Relaxed structures: AgRu on amorphous SiO2

The learned potential PET-MAD made the oxide and the electrode by melting and quenching. DFT then relaxed the atoms toward forces of 0.1 eV/Å.

A periodic stack of oxide and electrode (Ag40O68Ru39Si34), relaxed in r2SCAN:
181
Lattice="10.5 0 0 0 10.5 0 0 0 25.2003" pbc="T T T"
Si 5.957 4.659 0.291
Si 3.214 5.771 0.416
O 8.346 2.418 0.471
O 2.374 4.42 0.8
Si 3.419 0.076 0.897
O 4.731 5.505 0.859
Si 10.227 6.934 0.893
O 8.607 7.076 0.933
O 4.765 9.634 0.885
O 0.026 5.35 1.015
O 7.362 9.788 0.958
O 2.741 7.081 1.204
O 2.127 9.662 1.205
O 0.294 2.671 1.252
O 7.138 4.798 1.398
Si 0.957 4.146 1.533
Si 9.308 2.178 1.751
O 3.498 1.232 2.044
Si 7.777 6.159 1.979
Si 2.024 8.27 2.006
O 0.459 7.814 2.066
O 9.178 0.616 2.278
Si 7.682 10.421 2.408
O 6.587 7.027 2.636
O 6.732 1.198 2.66
O 8.834 3.155 2.947
O 8.912 5.875 3.086
O 1.058 4.178 3.15
O 5.004 3.04 3.389
O 2.81 8.6 3.405
Si 3.82 1.864 3.517
O 7.336 9.338 3.587
O 2.796 6.097 3.849
Si 6.118 1.94 3.96
Si 6.681 7.887 4.001
O 2.449 2.264 4.284
Si 3.487 7.509 4.41
O 4.861 0.956 4.458
Si 1.256 3.337 4.521
Si 8.799 3.175 4.567
O 5.105 7.8 4.552
Si 9.044 6.118 4.668
O 7.37 2.409 4.907
O 10.327 2.618 4.943
O 0.1 6.537 4.981
O 7.814 7.179 4.991
Si 1.682 6.076 5.115
O 8.719 4.638 5.273
O 1.646 4.508 5.603
O 2.58 7.314 5.812
Ag 9.82 0.161 5.94
Ag 7.625 9.281 7.14
Ag 5.663 7.034 7.194
Ag 4.953 9.587 7.834
Ag 10.256 8.916 7.956
Ag 1.295 0.845 8.122
Ag 5.562 4.051 8.066
Ag 6.491 1.284 8.221
Ag 3.841 1.696 8.287
Ag 9.847 4.714 8.313
Ag 2.063 3.808 8.363
Ag 9.132 0.925 8.468
Ag 1.13 6.724 8.676
Ag 3.71 6.004 8.78
Ag 7.561 6.138 8.791
Ag 2.566 9.031 9.079
Ag 7.871 3.27 9.565
Ag 7.431 9.508 9.899
Ag 0.202 2.709 10.048
Ag 5.35 7.719 10.023
Ag 9.401 7.526 10.243
Ru 4.569 10.348 10.522
Ag 5.282 2.457 10.576
Ru 0.288 9.833 10.56
Ru 2.46 1.375 10.745
Ag 5.893 5.09 10.793
Ag 3.192 4.318 10.905
Ag 0.648 5.294 10.911
Ru 8.781 1.175 11.181
Ru 2.839 7.309 11.306
Ag 8.506 5.266 11.388
Ru 2.43 9.689 11.938
Ru 6.544 0.454 12.117
Ru 7 7.637 12.303
Ru 8.891 9.334 12.33
Ru 0.494 0.894 12.465
Ru 7.284 2.943 12.517
Ru 0.562 7.861 12.634
Ru 4.914 8.986 12.641
Ru 4.032 1.112 12.786
Ru 9.821 3.114 12.76
Ru 4.559 6.247 12.806
Ru 2.073 2.857 12.942
Ru 4.758 3.653 13.218
Ru 1.993 5.667 13.191
Ru 6.966 5.374 13.616
Ru 8.626 1.062 13.71
Ru 9.988 5.324 13.715
Ru 2.947 7.891 13.852
Ru 8.764 7.396 14.114
Ru 6.921 9.639 14.243
Ru 2.177 0.013 14.3
Ru 6.127 1.622 14.405
Ru 10.309 9.634 14.421
Ru 5.816 7.416 14.7
Ru 0.473 1.922 14.778
Ru 8.391 3.53 14.911
Ru 4.446 10.13 14.928
Ru 3.452 2.357 14.96
Ru 3.696 5.259 15.022
Ru 0.806 7.083 15.041
Ru 1.32 4.263 15.175
Ru 5.765 3.891 15.492
Ru 7.378 5.828 16.018
Ru 9.744 5.495 16.238
Ag 8.197 0.957 16.419
Ag 8.442 8.571 16.548
Ag 2.885 8.437 16.621
Ag 0.237 0.037 16.977
Ag 5.748 9.056 17.03
Ag 2.866 0.741 17.105
Ag 5.529 1.468 17.066
Ag 10.329 2.959 17.227
Ag 4.923 6.27 17.244
Ag 3.625 3.575 17.405
Ag 2.018 5.782 17.36
Ag 7.593 3.565 17.633
Ag 0.278 7.852 17.68
Ag 8.487 6.288 18.499
O 6.866 9.696 19.425
O 8.755 1.069 19.716
O 1.154 1.365 19.857
O 6.005 6.809 19.883
O 3.76 2.097 20.12
O 6.319 1.866 20.152
Si 7.299 0.575 20.272
Si 6.406 8.347 20.284
O 0.792 5.219 20.365
Si 10.129 1.429 20.492
O 5.185 4.299 20.597
Si 5.096 2.688 20.841
Si 2.414 1.649 20.89
O 9.961 2.949 21.107
Si 5.846 5.692 21.126
O 5.361 9.045 21.378
Si 0.693 3.956 21.461
O 7.564 8.169 21.468
O 10.228 0.262 21.588
Si 1.017 6.277 21.627
O 2.521 6.827 21.595
O 1.956 2.975 21.72
O 7.297 5.24 21.724
O 7.293 0.193 21.883
O 2.762 0.42 21.887
O 0.071 7.539 21.975
O 4.966 6.491 22.239
O 4.936 2.392 22.447
Si 6.693 9.243 22.372
O 0.718 5.04 22.699
Si 3.561 7.094 22.803
Si 10.168 0.067 23.168
O 7.319 2.488 23.247
Si 7.883 5.331 23.243
O 3.375 8.666 23.265
Si 2.66 10.14 23.307
O 8.56 6.75 23.435
Si 9.762 7.775 23.37
O 9.19 9.305 23.486
O 8.971 4.203 23.737
O 1.093 10.033 23.673
O 9.772 1.514 23.771
Si 5.829 2.223 23.788
O 6.37 8.889 23.908
O 3.169 6.131 24.045
Si 8.669 2.65 24.101
O 6.567 5.321 24.164
O 3.249 0.551 24.54
O 5.894 0.779 24.452
O 0.221 7.483 24.651
O 5.435 3.201 25.022
Si 6.091 9.871 25.177

A periodic stack of oxide and electrode (Ag40O68Ru39Si34), relaxed in r2SCAN:
181
Lattice="10.5 0 0 0 10.5 0 0 0 27.1587" pbc="T T T"
O 6.896 7.135 0.005
O 5.232 5.049 0.267
Si 3.537 8.171 0.352
Si 5.124 3.496 0.701
O 9.312 3.651 0.693
O 6.646 2.967 0.823
Si 0.214 4.483 0.825
Si 5.86 6.368 0.969
O 1.531 3.575 1.089
O 7.242 9.574 1.092
O 4.648 7.401 1.238
O 2.847 9.276 1.289
Si 8.108 2.929 1.524
O 8.509 1.379 1.663
O 2.411 1.296 1.888
O 4.131 3.381 1.986
Si 2.576 2.882 2.11
O 10.497 5.455 2.095
Si 8.073 10.422 2.186
O 6.696 5.916 2.28
O 9.412 9.592 2.498
Si 2.634 10.317 2.486
O 7.877 3.634 2.974
O 1.381 9.823 3.36
O 7.16 0.11 3.5
Si 7.366 5.083 3.5
O 3.887 10.408 3.511
O 2.189 3.288 3.619
Si 10.278 5.991 3.596
O 0.133 7.547 3.593
Si 10.467 9.123 3.612
O 8.718 5.811 4.052
O 4.825 7.223 4.179
O 6.186 4.938 4.623
O 0.844 5.315 4.609
O 0.047 1.585 4.683
Si 2.063 4.294 4.871
Si 6.816 0.048 5.071
Si 3.951 0.153 5.116
O 3.502 5.009 5.126
Si 4.896 5.826 5.07
O 9.906 9.534 5.086
O 5.421 0.84 5.382
Si 5.157 8.128 5.534
O 6.549 8.978 5.463
O 2.673 1.001 5.599
Si 9.712 0.534 5.666
Si 1.261 1.759 5.833
O 3.974 9.192 5.841
O 8.101 0.707 5.867
O 1.611 3.315 6.097
O 5.194 6.74 6.441
O 0.284 0.893 6.892
Ag 9.391 7.345 7.023
Ag 5.046 2.612 8.24
Ag 7.955 10.371 8.458
Ag 1.542 9.874 8.572
Ag 1.286 6.544 8.789
Ag 6.195 5.059 8.855
Ag 7.164 7.689 8.889
Ag 0.523 3.757 9.039
Ag 3.381 4.645 8.963
Ag 8.034 2.882 9.147
Ag 4.201 7.382 9.147
Ag 9.053 5.678 9.172
Ag 9.83 8.465 9.413
Ru 2.739 1.871 9.666
Ag 10.162 1.24 9.875
Ag 6.078 1.042 10.068
Ru 3.778 10.046 10.065
Ru 2.089 8.214 10.809
Ru 5.861 8.923 10.917
Ru 8.215 10.067 11.129
Ru 2.128 3.681 11.216
Ru 1.721 0.194 11.333
Ru 5.328 3.64 11.292
Ru 7.713 4.668 11.279
Ru 5.692 6.344 11.324
Ru 3.069 5.985 11.445
Ru 0.201 6.145 11.53
Ru 8.208 7.505 11.718
Ru 3.948 1.462 11.842
Ru 10.033 3.37 11.893
Ru 7.641 2.18 11.978
Ru 10.406 8.911 11.992
Ru 3.858 9.085 12.542
Ru 9.826 0.842 12.703
Ru 6.082 0.081 12.871
Ru 1.677 2.073 13.13
Ru 3.657 4.114 13.188
Ru 1.799 7.37 13.206
Ru 6.212 8.019 13.188
Ru 6.279 4.874 13.316
Ru 1.106 4.654 13.387
Ru 8.841 4.934 13.487
Ru 5.6 2.468 13.565
Ru 4.242 6.594 13.582
Ru 8.421 9.351 13.586
Ru 9.775 7.121 13.753
Ru 1.51 9.895 13.805
Ru 3.748 0.626 14.215
Ru 7.872 1.383 14.278
Ru 10.046 2.802 14.416
Ru 3.375 8.705 15.012
Ru 10.095 0.303 15.2
Ru 7.489 3.581 15.265
Ag 7.424 6.516 15.353
Ag 6.052 9.705 15.469
Ag 2.372 3.117 15.555
Ag 2.487 5.927 15.608
Ag 4.91 4.568 15.705
Ag 0.753 8.189 15.834
Ag 10.198 5.229 15.853
Ru 2.026 0.368 16.026
Ag 5.207 1.765 16.254
Ag 8.558 8.807 16.309
Ag 5.041 7.279 16.627
Ag 8.031 1.216 17.201
Ag 0.247 2.241 17.214
Ag 3.973 9.879 17.675
Ag 9.811 6.96 17.915
Ag 2.401 7.526 17.908
Ag 0.005 10.021 17.907
Ag 6.345 3.61 17.958
Ag 8.973 4.188 18.036
Ag 1.391 4.711 17.966
Ag 3.157 2.292 18.091
Ag 7.065 6.324 18.261
Ag 6.779 9.211 18.294
Ag 4.095 5.162 18.375
Ag 5.666 1.14 18.982
Ag 4.753 7.71 19.407
O 0.145 7.44 20.105
O 0.961 2.02 20.624
O 0.518 4.807 20.86
O 1.726 9.785 20.997
Si 0.684 8.532 21.244
Si 10.494 6.271 21.299
Si 0.36 3.299 21.47
Si 1.617 0.84 21.576
O 9.306 3.007 21.708
O 9.809 9.191 21.79
O 8.999 6.133 21.918
O 2.964 1.583 22.144
O 0.971 7.232 22.261
O 6.752 2.876 22.367
O 3.808 6.899 22.416
O 6.612 7.273 22.526
O 8.407 0.656 22.601
Si 8.244 2.245 22.636
O 0.587 0.683 22.839
O 1.182 3.355 22.88
O 3.596 4.276 22.859
Si 9.728 10.305 22.948
Si 2.727 2.913 23.099
Si 7.916 6.463 23.083
Si 5.156 7.42 23.227
Si 3.538 5.732 23.589
O 7.297 5.143 23.761
O 4.989 8.932 23.756
Si 6.881 3.609 23.855
O 8.257 2.769 24.208
O 8.641 7.289 24.255
O 4.886 6.267 24.399
O 9.703 9.677 24.415
O 3.083 2.433 24.594
O 2.3 5.748 24.636
O 5.608 3.293 24.762
O 5.015 0.699 25.048
Si 9.621 8.231 25.117
Si 5.203 9.615 25.204
Si 4.523 2.203 25.279
O 0.575 7.582 25.26
O 6.71 9.325 25.702
Si 1.486 6.412 25.883
O 4.17 8.963 26.255
O 0.535 5.325 26.633
O 9.02 8.481 26.596
O 4.346 2.533 26.832
O 2.477 7.076 26.974
Si 7.458 8.632 26.954

A periodic stack of oxide and electrode (Ag40O68Ru39Si34), relaxed in r2SCAN:
181
Lattice="10.5 0 0 0 10.5 0 0 0 27.8035" pbc="T T T"
O 4.759 2.238 0.031
O 7.75 9.185 0.773
Si 9.105 8.293 0.855
Si 6.242 9.671 1.018
O 2.744 0.973 1.095
O 10.136 9.369 1.447
Si 5.339 2.109 1.532
O 6.106 0.691 1.652
O 9.322 6.955 1.768
O 5.979 3.552 2.037
O 5.717 8.515 1.995
O 0.54 1.089 2.21
O 3.695 5.166 2.333
O 1.497 6.795 2.28
Si 2.117 1.42 2.556
O 4.057 2.406 2.611
Si 10.076 10.415 2.659
Si 10.472 6.397 2.784
Si 4.617 3.963 2.912
O 10.432 4.785 2.953
O 8.611 0.513 3.12
Si 2.862 6.382 3.072
O 1.702 2.866 3.267
O 3.889 7.576 3.414
Si 5.406 8.133 3.503
O 2.679 0.323 3.636
Si 0.355 3.538 3.91
O 0.151 9.687 3.983
O 9.475 2.722 4.169
O 10.134 7.013 4.235
O 6.425 7.069 4.232
O 5.594 9.489 4.378
Si 8.508 1.45 4.468
O 4.864 4.264 4.455
O 2.33 5.912 4.501
O 6.956 1.855 4.833
Si 2.954 0.325 5.237
O 4.079 1.529 5.368
O 0.887 3.962 5.404
Si 0.038 10.11 5.54
O 9.24 0.603 5.679
Si 1.814 5.22 5.844
Si 6.774 6.914 5.839
Si 9.972 7.167 5.824
O 1.454 0.355 5.922
Si 5.645 1.745 5.858
Si 5.332 9.503 5.995
O 3.691 9.558 5.998
Si 4.827 4.499 6.065
O 8.383 6.788 6.128
O 10.253 8.7 6.305
O 5.89 5.673 6.392
O 3.268 4.797 6.536
O 0.69 6.257 6.507
O 6.117 8.222 6.585
O 5.948 0.355 6.656
O 5.496 3.14 6.678
Ag 0.106 3.936 8.23
Ag 8.9 1.582 8.581
Ag 2.636 2.63 8.556
Ag 0.698 10.222 8.974
Ag 7.989 4.199 9.247
Ag 4.383 6.307 9.23
Ag 3.022 8.739 9.161
Ag 1.034 6.475 9.259
Ag 8.823 7.957 9.271
Ag 4.489 0.674 9.38
Ag 5.923 8.8 9.509
Ag 5.032 3.549 9.694
Ru 0.565 2.172 10.22
Ru 6.825 1.734 10.708
Ru 9.087 0.016 10.845
Ru 2.355 4.377 10.832
Ru 6.873 6.32 10.815
Ru 10.223 4.61 10.944
Ru 0.452 8.482 11.136
Ru 3.007 1.872 11.38
Ru 2.686 7.035 11.39
Ru 4.663 5.272 11.743
Ru 7.557 8.63 11.653
Ru 9.026 2.382 11.794
Ru 7.168 4.088 11.847
Ru 9.351 6.815 11.802
Ru 2.898 9.613 11.786
Ru 5.186 0.061 12.039
Ru 0.832 0.44 12.034
Ru 5.118 7.742 12.004
Ru 0.979 3.07 12.485
Ru 5.41 2.557 12.734
Ru 7.572 0.622 12.832
Ru 1.227 5.626 12.846
Ru 9.572 9.429 13.157
Ru 3.269 3.726 13.277
Ru 9.337 4.677 13.294
Ru 1.571 8.111 13.394
Ru 7.301 6.54 13.501
Ru 3.185 0.932 13.641
Ru 3.608 6.442 13.626
Ru 6.662 8.949 13.925
Ru 9.91 1.285 13.997
Ru 5.786 4.834 14
Ru 4.059 9.082 14.007
Ru 7.658 2.831 14.084
Ru 9.854 7.058 14.27
Ru 5.64 0.643 14.523
Ru 1.495 2.122 14.757
Ru 8.11 0.05 15.269
Ag 0.649 4.931 15.513
Ag 0.369 9.61 15.647
Ag 4.294 2.589 15.727
Ag 5.411 7.161 15.695
Ru 8.16 8.07 15.661
Ag 8.286 5.168 15.827
Ag 3.331 5.072 15.963
Ag 2.42 7.642 16.012
Ag 3.124 0.001 16.347
Ag 9.588 2.662 16.347
Ag 6.887 2.055 16.731
Ag 5.853 4.665 16.876
Ag 5.915 9.678 16.859
Ag 1.901 3.027 17.222
Ag 10.243 7.344 17.368
Ag 0.462 0.716 17.904
Ag 8.551 9.737 17.926
Ag 7.275 6.928 18.022
Ag 4.372 6.719 18.302
Ag 9.434 4.857 18.406
Ag 1.733 5.678 18.362
Ag 1.951 8.853 18.388
Ag 4 3.848 18.908
Ag 3.005 1.158 18.991
Ag 8.643 2.064 18.951
Ag 5.774 1.465 19.126
Ag 4.606 9.39 19.128
Ag 6.828 4.172 19.303
Ag 0.795 3.124 19.614
O 8.966 9.393 20.393
O 1.376 8.673 21.069
O 6.936 7.836 21.242
Si 10.403 9.332 21.276
O 0.211 0.409 21.457
O 4.189 8.416 21.583
O 2.577 6.43 21.705
Si 8.093 8.883 21.715
O 5.147 5.951 21.942
Si 2.604 8.032 21.921
Si 5.531 7.535 22.025
O 0.852 2.78 22.336
O 9.553 8.521 22.459
O 3.155 4.089 22.578
Si 3.686 5.606 22.572
Si 0.369 1.295 22.769
O 7.337 9.851 22.805
Si 1.716 3.792 23.271
O 2.36 8.338 23.503
O 0.876 5.144 23.626
O 5.825 7.913 23.576
O 9.563 1.24 23.784
O 1.321 0.546 23.893
O 3.723 6.201 24.097
Si 6.663 9.181 24.145
O 2.002 3.064 24.672
Si 2.924 7.461 24.764
O 9.774 6.817 24.906
O 5.625 10.139 24.939
Si 0.046 0.569 24.952
Si 0.525 5.799 25.088
O 7.806 8.606 25.134
O 10.195 9.581 25.434
O 1.731 6.763 25.611
Si 9.303 8.22 25.603
O 3.763 8.427 25.747
O 0.232 1.701 26.11
Si 1.159 3.058 26.052
O 0.367 4.497 26.099
Si 4.534 9.807 26.112
O 3.462 0.515 26.354
O 2.28 2.864 27.191
O 9.394 7.835 27.159
Si 3.276 1.63 27.528
O 5.372 9.612 27.476
